Relaxed structures from a DFT study of these cases:
- tetrakis(dimethylamido)hafnium adsorbed on a full inhibitor layer of butanoic acid (bound by nPrCOOH + NH2* → C4H7O2* + NH3; 4.3 per nm²) on amorphous Si3N4 with 4.3 NH2 and 4.3 NH per nm²
- the reaction [C4H7O2]* + Hf(NMe2)4 → NMe2* + [C4H7O2]Hf(NMe2)3 (Hf(NMe2)4 = tetrakis(dimethylamido)hafnium) at a full inhibitor layer of butanoic acid (bound by nPrCOOH + NH2* → C4H7O2* + NH3; 4.3 per nm²) on amorphous Si3N4 with 4.3 NH2 and 4.3 NH per nm²
- the reaction N-H* + Hf(NMe2)4 → N-Hf(NMe2)3* + HNMe2 (Hf(NMe2)4 = tetrakis(dimethylamido)hafnium) at a full inhibitor layer of butanoic acid (bound by nPrCOOH + NH2* → C4H7O2* + NH3; 4.3 per nm²) on amorphous Si3N4 with 4.3 NH2 and 4.3 NH per nm²
- tetrakis(dimethylamido)hafnium adsorbed on a full inhibitor layer of butanoic acid (bound by nPrCOOH + NH2* → C4H7O2* + NH3; 4.3 per nm²), less one molecule per cell, on amorphous Si3N4 with 4.3 NH2 and 4.3 NH per nm²
- the reaction N-H* + Hf(NMe2)4 → N-Hf(NMe2)3* + HNMe2 (Hf(NMe2)4 = tetrakis(dimethylamido)hafnium) at a full inhibitor layer of butanoic acid (bound by nPrCOOH + NH2* → C4H7O2* + NH3; 4.3 per nm²), less one molecule per cell, on amorphous Si3N4 with 4.3 NH2 and 4.3 NH per nm²
- the reaction [C4H7O2]* + Hf(NMe2)4 → NMe2* + [C4H7O2]Hf(NMe2)3 (Hf(NMe2)4 = tetrakis(dimethylamido)hafnium) at a full inhibitor layer of butanoic acid (bound by nPrCOOH + NH2* → C4H7O2* + NH3; 4.3 per nm²), less one molecule per cell, on amorphous Si3N4 with 4.3 NH2 and 4.3 NH per nm²

They can include metastable forms and reference structures, such as a clean host or a free molecule. Learned potentials proposed many of the starting structures, and made any amorphous part.

A slab (C14H47N43O6Si31), relaxed in r2SCAN+rVV10 with the first 39 atoms held:
141
Lattice="10.7284 0 0 0.5929 10.8538 0 0 0 30" pbc="T T F"
H 2.188 4.547 6
H 5.754 2.33 6.18
H 10.494 4.261 6.169
H 3.997 7.335 6.398
H 6.981 8.052 6.417
H 3.483 2.948 6.589
H 6.258 10.457 6.727
H 5.228 4.859 6.786
Si 1.007 4.577 6.898
H 1.956 8.568 7.009
H 10.335 1.802 7.178
N 3.734 6.919 7.282
Si 5.192 1.868 7.478
N 3.711 2.662 7.536
N 8.811 6.255 7.483
H 2.967 10.382 7.474
N 5.474 0.144 7.553
H 8.732 0.884 7.606
H 11.187 8.916 7.608
N 0.959 6.191 7.706
Si 7.428 7.49 7.714
N 8.138 0.096 7.828
Si 4.791 5.75 7.882
Si 2.231 7.385 7.867
N 10.335 8.554 8.019
N 1.193 3.546 8.275
Si 10.277 6.88 8.401
N 3.258 10.443 8.433
Si 10.619 2.415 8.501
N 6.178 6.616 8.522
Si 6.697 0.455 8.707
N 6.376 2.136 8.839
Si 2.889 3.427 8.774
Si 9.291 9.658 8.783
Si 8.696 4.95 8.914
N 7.897 8.588 8.904
N 9.094 3.269 8.985
N 3.942 4.813 9.137
N 2.371 7.853 9.543
Si 2.267 0.794 9.616
N 0.549 1.151 9.564
Si 3.483 9.26 9.633
Si 7.489 3.037 9.837
N 9.797 5.962 9.785
N 7.273 4.747 9.89
N 3.086 2.264 9.993
N 4.98 8.632 9.996
Si 6.635 8.924 10.039
Si 6.422 6.207 10.222
N 7.107 10.536 10.339
N 9.649 10.546 10.298
Si 3.935 5.078 10.825
N 3.421 10.558 10.81
Si 10.523 0.285 10.892
Si 1.977 7.067 11.101
N 6.992 7.612 11.138
N 5.001 6.282 11.227
N 2.312 5.337 11.282
N 7.75 2.473 11.468
Si 10.027 5.761 11.451
Si 8.44 10.33 11.493
Si 3.659 2.45 11.612
N 4.661 3.787 11.642
Si 4.729 7.944 11.62
N 0.971 9.699 11.594
N 0.389 7.059 11.729
N 10.523 4.122 11.825
N 3.043 7.998 12.135
N 4.735 1.256 12.192
N 10.463 1.375 12.269
Si 9.404 2.794 12.314
Si 1.444 4.238 12.326
N 8.983 8.859 12.309
Si 4.364 10.703 12.272
Si 10.65 8.578 12.389
Si 6.435 1.713 12.479
N 8.708 6.029 12.501
N 2.213 2.698 12.557
H 4.865 4.094 12.591
Si 7.934 7.531 12.566
N 5.226 9.279 12.624
Si 2.137 9.363 12.831
N 7.382 0.366 12.876
Si 1.258 1.396 13.19
H 8.601 5.326 13.232
N 2.911 10.848 13.309
H 5.9 9.193 13.376
H 5.74 6.215 13.71
H 7.842 10.694 13.727
O 6.239 2.701 13.846
N 8.984 3.323 13.891
O 1.357 4.962 13.864
N 0.85 8.8 13.854
N 7.151 7.742 14.084
O 3.56 4.877 14.292
H 8.259 2.839 14.394
H 9.787 3.451 14.497
C 6.156 6.787 14.54
H 0.934 8.071 14.546
C 2.437 5.21 14.614
O 0.74 1.847 14.697
H 8.643 9.024 14.842
C 5.757 2.165 14.987
H 5.321 7.294 15.042
O 5.564 0.974 15.12
C 7.803 8.424 15.194
H 6.59 6.07 15.253
H 3.171 1.083 15.637
H 2.244 7.039 15.598
H 5.656 4.176 15.675
H 7.097 9.083 15.716
C 1.325 2.063 15.899
C 2.126 5.981 15.868
H 8.192 7.704 15.927
H 1.89 0.042 16.141
C 5.542 3.17 16.074
H 1.081 5.823 16.138
C 2.325 1.029 16.332
H 4.506 3.067 16.41
O 1.001 3.027 16.547
H 4.094 5.761 16.689
H 7.523 3.008 16.921
C 3.06 5.671 17.031
C 6.483 2.927 17.258
H 2.909 4.631 17.33
H 6.346 1.904 17.615
C 2.782 1.176 17.775
H 3.689 0.579 17.907
H 2.967 7.641 17.934
H 3.059 2.218 17.96
H 6.374 4.95 18.03
C 2.813 6.595 18.214
C 6.224 3.925 18.377
H 1.79 6.498 18.583
H 2.052 10.549 18.646
H 0.812 1.341 18.662
H 5.194 3.847 18.736
C 1.721 0.748 18.781
H 3.488 6.369 19.04
H 6.891 3.756 19.223
H 2.073 0.875 19.805

A molecule (C10H25HfN3O2), relaxed in r2SCAN+rVV10:
41
C10H25HfN3O2
C 2.538 3.546 -0.012
C 2.806 2.936 -1.381
C 1.521 2.513 -2.086
C 0.795 1.411 -1.377
O -0.472 1.336 -1.401
O 1.438 0.514 -0.74
H 2.037 2.83 0.644
H 3.466 3.847 0.476
H 1.902 4.43 -0.093
H 3.457 2.065 -1.28
H 3.33 3.655 -2.015
H 0.828 3.347 -2.21
H 1.742 2.135 -3.091
Hf -0.426 -0.462 -0.065
C -0.982 0.135 2.959
N -0.036 -0.194 1.914
C 1.293 -0.403 2.455
H -0.677 1.042 3.501
H -1.973 0.314 2.541
H -1.065 -0.672 3.704
H 2.015 -0.6 1.66
H 1.323 -1.248 3.158
H 1.646 0.487 2.997
C -3.426 0.397 -0.893
N -2.438 -0.405 -0.216
C -3.031 -1.465 0.579
H -2.94 1.177 -1.477
H -4.113 0.877 -0.18
H -4.042 -0.212 -1.572
H -2.254 -2.06 1.082
H -3.693 -1.07 1.363
H -3.619 -2.162 -0.037
C 1.411 -2.85 -0.532
N 0.082 -2.311 -0.747
C -0.773 -3.273 -1.409
H 1.88 -3.146 -1.482
H 2.067 -2.108 -0.069
H 1.394 -3.738 0.117
H -1.762 -2.85 -1.588
H -0.355 -3.575 -2.381
H -0.895 -4.19 -0.812
